Relaxed structures from a DFT study of an N vacancy near the interface of Si3N4 on Si(001)

They can include metastable forms and reference structures, such as a clean host or a free molecule. Learned potentials proposed many of the starting structures, and made any amorphous part.

A reaction's end (H20N71Si163, charge +1), relaxed in r2SCAN:
254
Lattice="11.5491 0 0 0 11.5491 0 0.5542 0.4135 28.1478" pbc="T T T"
N 6.863 3.537 0.018
Si 6.569 8.958 0.049
N 11.395 5.02 0.083
N 6.554 10.647 0.123
H 0.103 5.983 0.266
N 4.037 3.943 0.485
N 4.157 0.223 0.578
Si 9.717 0.457 0.814
Si 9.921 4.544 0.968
Si 9.722 8.475 0.973
Si 2.474 3.457 1.144
Si 5.649 3.799 1.213
Si 2.542 11.522 1.225
Si 2.812 7.718 1.32
Si 5.643 11.414 1.42
Si 5.21 7.828 1.538
Si 9.967 2.366 2.222
Si 2.12 5.657 2.34
Si 9.761 6.379 2.365
Si 5.885 5.804 2.507
Si 9.63 10.2 2.493
Si 5.992 1.915 2.576
Si 2.158 9.633 2.562
Si 2.259 1.799 2.7
Si 5.712 9.668 2.929
Si 8.033 2.151 3.725
Si 0.176 6.04 3.692
Si 0.198 2.136 3.789
Si 7.87 6.039 3.769
Si 0.099 9.869 3.765
Si 3.962 5.759 3.884
Si 4.14 1.92 4.05
Si 7.819 9.834 3.954
Si 3.831 9.721 4.213
Si 0.176 4.095 5.108
Si 7.92 4.066 5.116
Si 0.161 7.907 5.133
Si 0.161 0.209 5.189
Si 7.885 0.256 5.224
Si 7.845 7.871 5.241
Si 4.037 3.913 5.3
Si 3.941 7.686 5.317
Si 3.996 0.108 5.487
Si 9.821 4.036 6.511
Si 9.805 7.835 6.543
Si 9.804 0.157 6.592
Si 2.053 4.011 6.564
Si 6.01 4.012 6.56
Si 2.009 7.822 6.61
Si 5.923 7.82 6.602
Si 2.004 0.183 6.686
Si 6.002 0.167 6.681
Si 9.801 2.125 7.908
Si 9.806 5.924 7.927
Si 9.802 9.742 7.934
Si 2.025 2.13 7.987
Si 5.963 2.124 7.979
Si 2.041 5.908 7.961
Si 5.957 5.909 7.962
Si 2.051 9.744 7.966
Si 5.963 9.74 7.977
Si 3.994 2.128 9.296
Si 7.901 2.115 9.309
Si 11.668 2.119 9.348
Si 3.995 5.932 9.287
Si 7.886 5.916 9.305
Si 11.694 5.901 9.337
Si 3.998 9.747 9.297
Si 7.891 9.712 9.327
Si 11.699 9.716 9.345
Si 3.99 11.7 10.589
Si 7.897 11.7 10.599
Si 11.689 11.689 10.624
Si 3.986 4.043 10.681
Si 7.88 4.027 10.705
Si 11.693 4.026 10.743
Si 3.994 7.823 10.696
Si 7.871 7.792 10.721
Si 11.705 7.788 10.74
Si 5.941 11.693 11.887
Si 5.917 4.046 12.025
Si 9.792 11.644 11.997
Si 2.07 11.715 11.952
Si 2.089 4.049 12.09
Si 9.782 4.029 12.109
Si 2.09 7.802 12.116
Si 5.918 7.799 12.067
Si 9.78 7.759 12.109
Si 5.91 2.05 13.237
Si 9.8 2.031 13.321
Si 2.114 2.068 13.34
Si 2.031 9.821 13.332
Si 5.968 9.812 13.279
Si 9.758 9.723 13.376
Si 5.895 5.893 13.516
Si 2.103 5.897 13.592
Si 9.768 5.888 13.59
Si 7.819 1.949 14.537
Si 4.02 9.916 14.548
Si 11.748 2.024 14.677
Si 4.052 2.05 14.678
Si 7.829 9.691 14.718
Si 11.667 9.768 14.73
Si 7.786 5.84 14.931
Si 4.039 5.88 15.027
Si 11.714 5.924 14.989
Si 7.789 3.709 16.027
Si 4.051 8.135 15.982
Si 7.835 11.669 15.975
Si 4.037 11.724 16.071
Si 11.618 11.701 16.074
Si 11.645 3.84 16.208
Si 7.721 7.834 16.223
Si 11.754 7.975 16.267
Si 4.103 3.716 16.353
H 1.952 5.499 16.696
H 9.588 9.861 17.096
Si 9.658 0.707 17.342
Si 9.663 3.162 17.283
H 2.194 5.884 17.293
Si 2.048 11.668 17.348
Si 2.008 3.048 17.352
Si 9.687 8.386 17.369
Si 2.278 8.604 17.413
Si 6.001 11.611 17.422
Si 5.798 8.424 17.506
Si 6.117 3.133 17.618
N 5.996 10.037 18.223
N 2.147 10.182 18.275
N 1.842 1.627 18.366
N 6.226 1.492 18.464
N 2.585 7.362 18.595
N 5.437 7.199 18.697
N 9.508 4.078 18.801
H 6.191 6.534 18.836
N 6.413 4.295 18.918
H 6.706 10.006 18.963
H 11.388 7.457 19.071
Si 11.008 4.862 19.395
Si 3.966 6.682 19.421
N 3.68 4.923 19.466
N 11.177 10.063 19.523
Si 10.044 11.374 19.521
Si 7.993 4.126 19.646
Si 1.198 7.332 19.633
Si 9.852 8.896 19.665
Si 1.305 10.191 19.828
Si 1.066 1.579 19.974
H 10.313 2.031 19.972
N 10.919 1.221 20.071
Si 6.364 1.67 20.232
Si 5.14 4.204 20.165
N 8.85 10.298 20.264
N 1.015 3.331 20.472
N 7.727 2.677 20.61
Si 2.282 4.692 20.565
N 1.604 8.739 20.61
N 4.986 2.612 20.689
N 1.624 6.26 20.848
N 1.705 11.635 20.763
H 4.027 10.246 20.9
N 8.264 5.138 21.036
N 9.262 7.877 20.974
H 6.144 8.641 21.099
N 10.806 5.181 21.157
N 4.066 7.097 21.172
H 6.493 5.651 21.451
N 6.015 0.574 21.553
N 5.68 5.056 21.566
Si 2.524 7.684 21.563
Si 8.366 9.318 21.639
Si 9.475 6.243 21.651
N 6.641 9.26 21.734
Si 8.327 3.647 21.924
Si 11.329 3.651 21.852
N 4.007 10.402 21.909
N 3.126 4.396 21.999
Si 4.892 1.789 22.21
N 9.867 2.884 22.233
Si 4.291 5.708 22.264
Si 5.712 10.589 22.322
Si 2.681 11.486 22.257
N 3.188 1.574 22.472
H 11.616 8.811 22.545
H 11.053 11.533 22.791
Si 2.529 3.095 22.945
N 0.816 3.094 23.111
N 11.314 8.001 23.075
N 2.422 8.054 23.145
N 8.97 9.58 23.267
N 9.247 6.475 23.391
N 8.055 3.831 23.632
N 8.258 0.983 23.818
N 5.468 2.082 23.841
Si 9.179 2.44 23.777
Si 9.816 8.118 23.843
N 2.089 10.823 23.798
N 10.905 11.545 23.797
N 4.246 5.96 23.958
Si 1.099 7.444 23.972
N 6.075 10.855 24.022
N 1.357 5.803 24.12
Si 9.243 11.117 24.188
H 4.461 7.929 24.252
Si 2.684 9.246 24.327
Si 6.626 0.921 24.449
N 3.051 3.534 24.484
Si 8.403 5.339 24.455
H 0.61 5.288 24.583
N 4.327 8.841 24.68
Si 12.002 2.775 24.767
Si 2.833 5.234 24.785
Si 0.803 11.549 24.77
N 7.052 6.293 24.897
N 10.306 2.54 24.982
Si 4.478 2.809 25.116
Si 5.51 5.645 25.063
Si 5.581 9.783 25.295
N 1.421 8.451 25.352
N 1.303 1.507 25.481
N 10.105 8.412 25.565
N 5.241 4.152 25.834
N 11.961 4.085 25.876
N 8.817 10.865 25.857
N 9.123 4.881 25.98
N 11.882 10.736 26.146
N 6.595 1.03 26.194
Si 10.316 3.715 26.202
N 3.936 1.714 26.319
N 7.001 8.85 26.277
Si 11.67 9.055 26.274
Si 8.828 9.249 26.358
N 2.814 5.386 26.52
Si 6.795 7.086 26.454
N 4.766 10.578 26.53
N 5.217 6.536 26.601
Si 2.307 1.723 26.915
Si 8.011 0.406 27.044
Si 5.055 0.631 27.009
H 4.066 10.03 27.013
Si 4.441 5.092 27.106
Si 1.417 4.578 27.152
H 10.252 3.218 27.572
Si 8.598 5.074 27.66
N 7.832 6.588 27.682
Si 11.997 11.09 27.829
N 9.043 1.336 27.917
N 2.066 3.184 27.917
H 2.988 8.311 28.036
N 11.61 9.263 28.034
N 2.035 11.894 27.976
H 7.754 2.981 28.114
H 8.427 7.311 28.073
N 8.851 9.022 28.067

A reaction's end (H20N71Si163, charge +1), relaxed in r2SCAN:
254
Lattice="11.5491 0 0 0 11.5491 0 0.5542 0.4135 28.1478" pbc="T T T"
N 6.864 3.523 0.021
N 11.395 5.007 0.085
Si 6.572 8.947 0.06
N 6.561 10.636 0.129
H 0.107 5.968 0.272
N 4.042 3.932 0.489
N 4.164 0.205 0.584
Si 9.725 0.445 0.815
Si 9.926 4.533 0.983
Si 9.728 8.458 0.979
Si 2.481 3.446 1.156
Si 5.654 3.788 1.221
Si 2.551 11.507 1.239
Si 2.819 7.71 1.327
Si 5.652 11.404 1.428
Si 5.216 7.818 1.549
Si 9.976 2.353 2.229
Si 2.127 5.649 2.346
Si 9.772 6.37 2.375
Si 5.894 5.794 2.514
Si 9.64 10.189 2.494
Si 6.001 1.906 2.584
Si 2.167 9.621 2.575
Si 2.27 1.787 2.71
Si 5.724 9.66 2.936
Si 8.043 2.143 3.732
Si 0.187 6.035 3.701
Si 0.208 2.129 3.797
Si 7.88 6.032 3.776
Si 0.108 9.864 3.773
Si 3.97 5.751 3.889
Si 7.832 9.828 3.96
Si 4.151 1.912 4.059
Si 3.843 9.714 4.221
Si 0.19 4.089 5.114
Si 7.935 4.059 5.121
Si 0.174 7.902 5.141
Si 0.173 0.203 5.199
Si 7.899 0.25 5.23
Si 7.859 7.865 5.246
Si 4.051 3.907 5.305
Si 3.953 7.678 5.319
Si 4.01 0.101 5.495
Si 9.835 4.034 6.517
Si 9.818 7.831 6.55
Si 9.816 0.154 6.601
Si 2.068 4.008 6.569
Si 6.025 4.008 6.564
Si 2.025 7.819 6.615
Si 5.934 7.814 6.601
Si 2.019 0.179 6.693
Si 6.018 0.162 6.687
Si 9.819 2.124 7.915
Si 9.822 5.923 7.934
Si 9.816 9.739 7.942
Si 2.043 2.128 7.992
Si 5.982 2.123 7.982
Si 2.059 5.907 7.966
Si 5.974 5.907 7.962
Si 2.07 9.74 7.974
Si 5.977 9.73 7.975
Si 4.014 2.128 9.299
Si 7.918 2.119 9.314
Si 4.015 5.93 9.29
Si 7.9 5.918 9.308
Si 11.714 5.902 9.341
Si 4.021 9.746 9.303
Si 7.9 9.704 9.328
Si 11.718 9.715 9.35
Si 11.688 2.121 9.353
Si 4.017 11.703 10.593
Si 7.909 11.693 10.587
Si 11.712 11.69 10.626
Si 4.008 4.043 10.685
Si 7.896 4.036 10.709
Si 11.715 4.03 10.746
Si 4.021 7.821 10.7
Si 7.89 7.788 10.732
Si 11.727 7.789 10.747
Si 5.968 11.71 11.893
Si 5.936 4.05 12.035
Si 9.799 11.639 11.975
Si 2.098 11.72 11.953
Si 2.113 4.049 12.094
Si 9.8 4.038 12.103
Si 2.118 7.805 12.117
Si 5.937 7.797 12.085
Si 9.803 7.755 12.118
Si 9.811 2.024 13.282
Si 2.139 2.069 13.344
Si 5.928 2.061 13.258
Si 2.069 9.825 13.33
Si 5.996 9.825 13.275
Si 9.789 9.729 13.369
Si 5.912 5.888 13.542
Si 2.136 5.903 13.592
Si 9.806 5.888 13.605
Si 7.856 1.97 14.54
Si 11.731 2.012 14.616
Si 4.057 9.95 14.551
Si 4.075 2.085 14.698
Si 7.862 9.704 14.71
Si 11.703 9.771 14.72
Si 7.819 5.834 14.941
Si 11.767 5.909 14.998
Si 4.046 5.891 15.06
Si 4.104 8.161 15.971
Si 7.867 11.683 15.966
Si 11.659 11.712 16.047
Si 7.855 3.713 16.064
Si 11.724 3.786 16.139
Si 4.061 11.754 16.087
Si 7.757 7.843 16.205
Si 11.804 7.972 16.25
Si 4.1 3.726 16.392
H 9.629 9.846 17.112
Si 9.703 0.687 17.321
Si 9.763 3.14 17.283
Si 9.726 8.365 17.351
Si 2.327 8.613 17.382
Si 6.035 11.639 17.415
Si 2.063 11.705 17.36
Si 2.025 3.164 17.487
Si 5.853 8.457 17.499
Si 6.156 3.158 17.631
N 6.044 10.067 18.216
N 2.151 10.19 18.262
N 1.827 1.623 18.407
N 6.261 1.507 18.477
H 1.94 4.219 18.537
N 2.668 7.331 18.528
H 11.763 5.321 18.648
N 5.529 7.264 18.731
N 9.619 3.968 18.879
N 6.521 4.3 18.943
H 6.298 6.62 18.89
H 6.768 10.036 18.941
H 11.486 7.388 18.98
Si 4.057 6.712 19.412
N 3.861 4.975 19.513
N 11.176 10.017 19.529
Si 10.033 11.324 19.5
Si 1.289 7.342 19.555
Si 8.076 4.077 19.677
Si 11.056 4.541 19.667
Si 9.843 8.855 19.655
Si 1.308 10.176 19.809
Si 1.003 1.532 19.956
N 10.871 1.156 20.13
H 10.235 1.947 20.102
Si 6.389 1.661 20.24
Si 5.268 4.234 20.205
N 8.834 10.255 20.238
N 0.822 3.368 20.428
Si 2.377 4.704 20.472
N 7.765 2.643 20.648
N 1.644 8.718 20.567
N 5.044 2.643 20.715
N 1.66 6.233 20.755
N 1.682 11.615 20.77
H 4.029 10.236 20.891
N 9.261 7.852 20.981
N 8.317 5.101 21.058
H 6.158 8.664 21.053
N 4.093 7.101 21.183
N 10.845 5.183 21.259
N 6.013 0.557 21.549
Si 2.538 7.663 21.54
H 6.51 5.715 21.56
Si 8.365 9.3 21.636
N 5.743 5.06 21.653
Si 9.481 6.24 21.684
N 6.642 9.242 21.738
N 4.005 10.388 21.9
Si 8.316 3.629 21.971
Si 11.317 3.636 21.973
N 3.111 4.371 21.963
Si 4.909 1.782 22.207
Si 2.68 11.473 22.246
N 9.861 2.869 22.293
Si 4.297 5.696 22.262
Si 5.71 10.572 22.32
N 3.197 1.565 22.442
H 11.603 8.791 22.544
H 11.052 11.54 22.799
Si 2.55 3.078 22.943
N 0.841 3.039 23.137
N 2.404 8.034 23.122
N 11.302 7.975 23.065
N 8.973 9.568 23.265
N 9.241 6.463 23.415
N 8.046 3.813 23.676
N 8.255 0.963 23.834
N 5.469 2.059 23.848
Si 9.166 2.421 23.829
N 2.095 10.81 23.792
N 10.91 11.531 23.807
Si 9.813 8.107 23.852
N 4.232 5.944 23.958
Si 1.091 7.42 23.961
N 6.073 10.833 24.021
N 1.35 5.777 24.115
H 4.459 7.91 24.244
Si 9.247 11.1 24.196
Si 2.68 9.225 24.31
Si 6.621 0.896 24.458
N 3.068 3.521 24.476
Si 8.399 5.328 24.484
H 0.609 5.274 24.604
N 4.322 8.823 24.668
Si 12.01 2.741 24.798
Si 2.829 5.217 24.789
Si 0.813 11.528 24.774
N 7.046 6.282 24.908
N 10.311 2.518 25.015
Si 4.489 2.794 25.124
Si 5.503 5.636 25.064
N 1.417 8.43 25.336
Si 5.575 9.763 25.295
N 1.319 1.48 25.497
N 10.107 8.4 25.569
N 5.245 4.142 25.837
N 11.972 4.066 25.884
N 8.822 10.847 25.864
N 9.135 4.873 26
N 11.896 10.714 26.15
N 6.597 1.009 26.199
Si 10.326 3.707 26.225
N 3.944 1.703 26.329
N 7 8.836 26.281
Si 11.675 9.036 26.276
Si 8.828 9.232 26.366
N 2.814 5.367 26.521
Si 6.788 7.075 26.464
N 4.761 10.561 26.529
N 5.207 6.528 26.602
Si 2.318 1.704 26.933
Si 5.059 0.611 27.017
H 4.062 10.015 27.015
Si 8.017 11.94 27.049
Si 4.442 5.079 27.11
Si 1.423 4.561 27.165
H 10.274 3.217 27.598
Si 8.6 5.065 27.678
N 7.826 6.575 27.69
Si 12.006 11.071 27.834
N 9.052 1.326 27.914
N 2.073 3.168 27.928
H 2.995 8.308 28.043
N 11.615 9.243 28.035
N 2.045 11.874 27.988
H 7.758 2.969 28.12
H 8.415 7.301 28.087
N 8.853 9.005 28.073

A reaction's end (H20N71Si163, charge +1), relaxed in r2SCAN:
254
Lattice="11.5491 0 0 0 11.5491 0 0.5542 0.4135 28.1478" pbc="T T T"
N 6.853 3.523 0.023
Si 6.552 8.944 0.036
N 11.395 5.006 0.086
N 6.548 10.633 0.116
H 0.094 5.975 0.252
N 4.029 3.928 0.468
N 4.151 0.206 0.565
Si 9.71 0.444 0.795
Si 9.917 4.541 0.975
Si 9.71 8.457 0.964
Si 2.472 3.447 1.142
Si 5.635 3.794 1.212
Si 2.543 11.511 1.231
Si 2.809 7.72 1.333
Si 5.64 11.409 1.407
Si 5.206 7.829 1.546
Si 9.963 2.356 2.221
Si 2.123 5.659 2.353
Si 9.765 6.378 2.376
Si 5.882 5.804 2.511
Si 9.629 10.191 2.487
Si 5.989 1.913 2.577
Si 2.16 9.632 2.583
Si 2.264 1.796 2.708
Si 5.716 9.673 2.93
Si 8.032 2.158 3.73
Si 0.18 6.053 3.704
Si 0.199 2.145 3.792
Si 7.871 6.048 3.776
Si 0.095 9.882 3.772
Si 3.966 5.77 3.896
Si 7.822 9.848 3.959
Si 4.144 1.929 4.058
Si 3.84 9.736 4.224
Si 0.183 4.108 5.117
Si 7.931 4.077 5.124
Si 0.165 0.223 5.201
Si 7.895 0.27 5.236
Si 0.167 7.925 5.151
Si 4.05 3.925 5.311
Si 3.957 7.701 5.33
Si 7.855 7.885 5.251
Si 4.008 0.121 5.502
Si 9.831 4.062 6.525
Si 9.812 0.185 6.611
Si 2.065 4.035 6.57
Si 6.025 4.034 6.571
Si 5.938 7.846 6.618
Si 2.023 7.854 6.621
Si 9.811 7.864 6.565
Si 2.014 0.207 6.695
Si 6.015 0.19 6.697
Si 9.821 2.156 7.928
Si 9.821 5.952 7.948
Si 2.045 2.158 7.995
Si 5.984 2.151 7.994
Si 2.062 5.936 7.968
Si 5.976 5.933 7.974
Si 2.073 9.775 7.985
Si 5.983 9.765 7.999
Si 9.816 9.776 7.965
Si 4.013 2.165 9.306
Si 7.921 2.159 9.327
Si 11.72 5.942 9.35
Si 4.015 5.966 9.297
Si 7.899 5.956 9.328
Si 4.021 9.783 9.32
Si 11.695 2.161 9.363
Si 7.904 9.757 9.364
Si 11.723 9.756 9.368
Si 4.024 0.197 10.606
Si 7.923 0.206 10.631
Si 11.732 0.189 10.644
Si 4.004 4.08 10.694
Si 7.897 4.069 10.73
Si 4.02 7.853 10.712
Si 11.732 4.071 10.757
Si 7.893 7.829 10.754
Si 11.742 7.827 10.761
Si 5.964 0.23 11.921
Si 2.116 0.22 11.979
Si 5.925 4.095 12.05
Si 9.833 11.705 12.011
Si 2.123 4.096 12.122
Si 9.815 4.084 12.113
Si 2.128 7.839 12.145
Si 5.931 7.848 12.1
Si 9.817 7.801 12.128
Si 5.907 2.129 13.307
Si 9.867 2.098 13.331
Si 2.095 9.868 13.346
Si 5.997 9.883 13.283
Si 2.163 2.119 13.377
Si 9.819 9.777 13.375
Si 5.908 5.931 13.55
Si 2.149 5.941 13.637
Si 9.821 5.927 13.61
Si 7.87 2.025 14.53
Si 4.071 10.031 14.584
Si 11.798 2.086 14.704
Si 7.878 9.748 14.689
Si 11.732 9.819 14.731
Si 4.052 2.182 14.8
Si 7.823 5.867 14.927
Si 11.762 5.94 15.037
Si 4.07 5.942 15.111
Si 7.866 11.729 15.932
Si 4.169 8.236 15.992
Si 7.867 3.756 16.054
Si 11.667 11.748 16.072
Si 4.021 0.278 16.152
Si 7.793 7.88 16.165
Si 11.76 3.84 16.273
Si 11.866 8.027 16.26
Si 4.063 3.818 16.532
H 1.739 5.56 17.021
H 9.607 9.822 17.154
Si 9.687 0.687 17.312
Si 9.765 3.145 17.29
Si 9.76 8.335 17.321
H 2.32 5.902 17.353
Si 2.415 8.731 17.416
Si 6.044 11.709 17.393
Si 5.944 8.546 17.506
Si 2.012 11.79 17.461
Si 6.19 3.213 17.647
Si 1.937 3.332 18.052
N 6.105 10.154 18.199
N 2.13 10.251 18.326
N 6.295 1.56 18.455
N 1.671 1.614 18.571
N 2.863 7.493 18.56
H 11.67 7.052 18.684
N 5.713 7.428 18.82
N 9.716 3.981 18.863
N 6.659 4.335 18.931
H 6.446 6.728 18.887
H 6.832 10.13 18.925
N 4.12 5.125 19.413
Si 4.228 6.848 19.445
Si 1.379 7.26 19.424
N 11.113 9.925 19.468
Si 9.931 11.205 19.451
Si 9.796 8.755 19.625
Si 8.189 4.065 19.68
Si 11.225 4.348 19.697
Si 1.223 10.105 19.837
Si 0.798 1.384 20.097
Si 6.418 1.683 20.22
Si 5.418 4.311 20.194
Si 2.585 4.677 20.169
N 8.74 10.125 20.15
N 10.681 0.934 20.268
H 10.054 1.718 20.42
N 1.522 8.602 20.525
N 7.817 2.621 20.631
N 0.565 3.054 20.566
N 1.751 6.135 20.6
N 5.111 2.713 20.692
H 3.988 10.218 20.874
N 1.558 11.498 20.859
N 9.261 7.786 20.981
H 6.149 8.705 20.976
N 8.366 5.061 21.08
N 4.101 7.139 21.204
N 10.902 5.115 21.253
N 5.984 0.557 21.495
Si 2.489 7.587 21.493
H 6.521 5.816 21.636
Si 8.334 9.236 21.612
N 5.797 5.11 21.682
Si 9.545 6.182 21.682
N 6.611 9.217 21.727
N 3.138 4.341 21.806
N 3.984 10.383 21.882
Si 11.271 3.549 22.004
Si 8.3 3.603 21.994
Si 4.888 1.796 22.148
Si 4.285 5.68 22.22
Si 2.656 11.454 22.243
N 3.173 1.562 22.35
Si 5.69 10.567 22.284
N 9.811 2.819 22.352
H 11.572 8.739 22.489
Si 2.523 3.094 22.834
H 11.035 11.533 22.794
N 11.274 7.943 23.042
N 2.36 8.024 23.07
N 0.828 3.031 23.168
N 8.951 9.538 23.239
N 9.251 6.421 23.415
N 7.999 3.794 23.701
N 8.23 0.939 23.834
N 5.44 2.03 23.807
Si 9.793 8.079 23.836
N 2.1 10.808 23.804
N 10.896 11.504 23.803
Si 9.124 2.405 23.872
N 4.206 5.931 23.921
Si 1.068 7.401 23.933
N 6.048 10.817 23.991
N 1.338 5.758 24.078
H 4.444 7.899 24.203
Si 9.23 11.076 24.176
Si 2.658 9.202 24.271
Si 6.592 0.876 24.431
N 3.07 3.513 24.381
H 0.588 5.243 24.533
Si 8.38 5.312 24.48
N 4.295 8.802 24.645
Si 2.813 5.191 24.747
Si 11.993 2.728 24.807
Si 0.803 11.516 24.768
N 7.03 6.28 24.891
N 10.288 2.495 25.046
Si 5.482 5.627 25.024
Si 4.464 2.783 25.068
N 1.395 8.409 25.308
Si 5.543 9.754 25.265
N 1.299 1.468 25.508
N 10.09 8.386 25.554
N 5.228 4.126 25.796
N 11.951 4.061 25.885
N 8.809 10.831 25.851
N 9.116 4.868 26.004
N 11.891 10.696 26.143
N 6.576 0.995 26.176
Si 10.308 3.701 26.232
N 3.924 1.711 26.305
N 6.977 8.828 26.275
Si 11.662 9.019 26.257
Si 6.761 7.064 26.445
Si 8.813 9.218 26.352
N 2.802 5.331 26.485
N 4.74 10.557 26.507
N 5.182 6.511 26.573
Si 2.304 1.7 26.926
Si 5.036 0.611 26.989
H 4.021 10.022 26.975
Si 8 11.931 27.025
Si 4.431 5.055 27.073
Si 1.41 4.555 27.152
H 10.261 3.24 27.618
Si 8.582 5.07 27.673
N 7.791 6.571 27.684
Si 11.996 11.058 27.821
N 9.033 1.318 27.899
N 2.056 3.164 27.93
N 11.6 9.23 28.025
N 2.032 11.871 27.989
H 7.741 2.968 28.116
H 8.381 7.301 28.073
H 2.979 8.317 28.051
N 8.835 8.996 28.062
